Relaxed structures: Fd-3m LaRu2(100) on P4/mmm MnGa(001)

1 cell of LaRu2(100) on 4 of MnGa(001), with [01-1] along [100]; the film is strained by +2.2% and +2.2% in the plane and −4.2% along its normal. The learned potential PET-MAD placed the film on the substrate, for up to three pairs of terminations. DFT then relaxed up to 6 Å on each side of the interface, with the rest of the substrate held and the rest of the film rigid, and the same atoms of each slab alone.

The interface (16 Ga, 7 La, 16 Mn and 14 Ru atoms), relaxed in r2SCAN+rVV10:
53
Lattice="5.5319 0 0 0 5.5319 0 0 0 40.32" pbc="T T F"
Ga 1.383 1.383 6.937
Ga 4.149 1.383 6.937
Ga 1.383 4.149 6.937
Ga 4.149 4.149 6.937
Mn 0 0 8.757
Mn 2.766 0 8.757
Mn 0 2.766 8.757
Mn 2.766 2.766 8.757
Ga 1.383 1.383 10.578
Ga 4.149 1.383 10.578
Ga 1.383 4.149 10.578
Ga 4.149 4.149 10.578
Mn 0 0 12.399
Mn 2.766 0 12.399
Mn 0 2.766 12.399
Mn 2.766 2.766 12.399
Ga 1.383 1.383 14.22
Ga 4.149 1.383 14.22
Ga 1.383 4.149 14.22
Ga 4.149 4.149 14.22
Mn 0.013 2.772 16.037
Mn 2.778 2.773 15.993
Mn 0.013 5.526 16.038
Mn 2.778 5.525 15.993
Ga 1.464 1.384 17.797
Ga 4.116 1.384 17.798
Ga 1.455 4.149 17.86
Ga 4.132 4.15 17.863
Mn 0.038 0.069 19.496
Mn 0.037 2.699 19.497
Mn 2.807 0.005 19.892
Mn 2.807 2.765 19.895
Ru 1.319 1.383 21.46
Ru 4.293 1.383 21.465
La 0.169 4.15 22.183
Ru 2.955 2.905 22.994
Ru 2.953 5.404 22.993
La 0.221 1.384 24.221
Ru 1.618 4.149 25.006
Ru 4.309 4.146 25.001
La 2.991 1.386 25.947
Ru 0.24 2.836 26.851
Ru 0.209 5.49 26.859
La 2.988 4.162 27.838
Ru 1.562 1.405 28.689
Ru 4.449 1.385 28.667
La 0.225 4.155 29.594
Ru 2.999 5.522 30.521
Ru 2.993 2.54 30.654
La 0.234 1.362 31.545
Ru 1.552 3.99 32.213
Ru 4.475 4.02 32.224
La 3.013 0.265 33.425

The strained slab of Fd-3m LaRu2(100) alone (7 La and 14 Ru atoms), relaxed in r2SCAN+rVV10:
21
Lattice="5.5319 0 0 0 5.5319 0 0 0 25.6" pbc="T T F"
Ru 4.512 1.386 6.948
La 0.281 4.156 6.898
Ru 1.607 1.395 6.953
Ru 3.055 2.961 8.237
Ru 3.048 5.356 8.238
La 0.28 1.387 9.38
Ru 1.591 4.156 10.138
Ru 4.513 4.151 10.15
La 3.035 1.392 11.151
Ru 0.28 2.839 12.075
Ru 0.249 5.493 12.083
La 3.028 4.165 13.062
Ru 1.602 1.408 13.913
Ru 4.489 1.388 13.891
La 0.265 4.159 14.818
Ru 3.039 5.525 15.745
Ru 3.033 2.543 15.878
La 0.274 1.365 16.769
Ru 1.592 3.993 17.437
Ru 4.515 4.023 17.448
La 3.053 0.268 18.649

The interface (16 Ga, 7 La, 16 Mn and 14 Ru atoms), relaxed in r2SCAN+rVV10:
53
Lattice="5.5319 0 0 0 5.5319 0 0 0 40.32" pbc="T T F"
Ga 1.383 1.383 7.295
Ga 4.149 1.383 7.295
Ga 1.383 4.149 7.295
Ga 4.149 4.149 7.295
Mn 0 0 9.116
Mn 2.766 0 9.116
Mn 0 2.766 9.116
Mn 2.766 2.766 9.116
Ga 1.383 1.383 10.937
Ga 4.149 1.383 10.937
Ga 1.383 4.149 10.937
Ga 4.149 4.149 10.937
Mn 0 0 12.758
Mn 2.766 0 12.758
Mn 0 2.766 12.758
Mn 2.766 2.766 12.758
Ga 1.383 1.383 14.578
Ga 4.149 1.383 14.578
Ga 1.383 4.149 14.578
Ga 4.149 4.149 14.578
Mn 2.766 0.008 16.408
Mn 5.531 0.011 16.352
Mn 2.766 2.758 16.408
Mn 5.531 2.755 16.352
Ga 1.316 4.149 18.137
Ga 4.22 4.149 18.141
Ga 1.34 1.383 18.241
Ga 4.191 1.383 18.247
Mn 2.766 2.895 19.834
Mn 2.766 5.403 19.833
Mn 0.009 2.809 20.292
Mn 0.009 5.489 20.292
La 2.811 1.383 22.047
Ru 1.462 4.149 22.047
Ru 4.149 4.149 22.049
La 0.042 1.383 23.49
Ru 2.807 2.879 24.273
Ru 2.809 5.42 24.273
La 0.048 4.147 25.191
Ru 1.514 1.383 26.125
Ru 4.109 1.382 26.123
La 2.83 4.15 27.069
Ru 0.082 0.056 27.918
Ru 0.051 2.711 27.926
La 2.835 1.382 28.938
Ru 4.349 4.141 29.818
Ru 1.352 4.157 29.836
La 0.083 1.386 30.673
Ru 2.852 2.952 31.739
Ru 2.844 5.351 31.743
Ru 1.432 1.387 33.081
Ru 4.336 1.382 33.07
La 0.075 4.156 33.07

The strained slab of Fd-3m LaRu2(100) alone (7 La and 14 Ru atoms), relaxed in r2SCAN+rVV10:
21
Lattice="5.5319 0 0 0 5.5319 0 0 0 25.6" pbc="T T F"
La 3.173 0.308 6.896
Ru 1.688 4.002 8.106
Ru 4.667 4.013 8.102
La 0.408 1.35 8.905
Ru 3.18 2.679 9.655
Ru 3.166 5.498 9.863
La 0.4 4.154 10.81
Ru 1.829 1.393 11.628
Ru 4.495 1.403 11.624
La 3.154 4.151 12.605
Ru 0.406 0.057 13.454
Ru 0.375 2.712 13.462
La 3.159 1.383 14.474
Ru 4.673 4.142 15.354
Ru 1.676 4.158 15.372
La 0.408 1.387 16.209
Ru 3.176 2.953 17.275
Ru 3.168 5.352 17.28
Ru 1.756 1.388 18.617
Ru 4.66 1.383 18.606
La 0.399 4.157 18.606

The interface (16 Ga, 7 La, 16 Mn and 14 Ru atoms), relaxed in r2SCAN+rVV10:
53
Lattice="5.5319 0 0 0 5.5319 0 0 0 40.32" pbc="T T F"
Mn 0 0 6.937
Mn 2.766 0 6.937
Mn 0 2.766 6.937
Mn 2.766 2.766 6.937
Ga 1.383 1.383 8.757
Ga 4.149 1.383 8.757
Ga 1.383 4.149 8.757
Ga 4.149 4.149 8.757
Mn 0 0 10.578
Mn 2.766 0 10.578
Mn 0 2.766 10.578
Mn 2.766 2.766 10.578
Ga 1.383 1.383 12.399
Ga 4.149 1.383 12.399
Ga 1.383 4.149 12.399
Ga 4.149 4.149 12.399
Mn 0 0 14.22
Mn 2.766 0 14.22
Mn 0 2.766 14.22
Mn 2.766 2.766 14.22
Ga 1.383 1.395 16.047
Ga 4.149 1.397 16.04
Ga 1.383 4.137 16.047
Ga 4.149 4.135 16.041
Mn 2.787 0 17.806
Mn 5.511 0 17.806
Mn 2.781 2.766 17.887
Mn 5.517 2.766 17.887
Ga 1.383 1.329 19.56
Ga 1.383 4.204 19.558
Ga 4.149 1.436 19.756
Ga 4.149 4.097 19.759
Ru 2.778 0.004 21.32
Ru 5.52 0.001 21.321
La 1.386 2.769 22.266
Ru 4.149 1.511 22.985
Ru 4.152 4.022 22.992
La 1.377 0.006 24.082
Ru 2.795 2.773 25.014
Ru 5.493 2.772 25.016
La 4.131 0.014 25.884
Ru 1.38 1.465 26.816
Ru 1.349 4.12 26.824
La 4.128 2.791 27.802
Ru 0.057 0.015 28.632
Ru 2.702 0.034 28.654
La 1.365 2.785 29.559
Ru 4.139 4.152 30.486
Ru 4.133 1.169 30.619
La 1.374 5.524 31.51
Ru 0.083 2.649 32.189
Ru 2.692 2.619 32.178
La 4.153 4.426 33.39
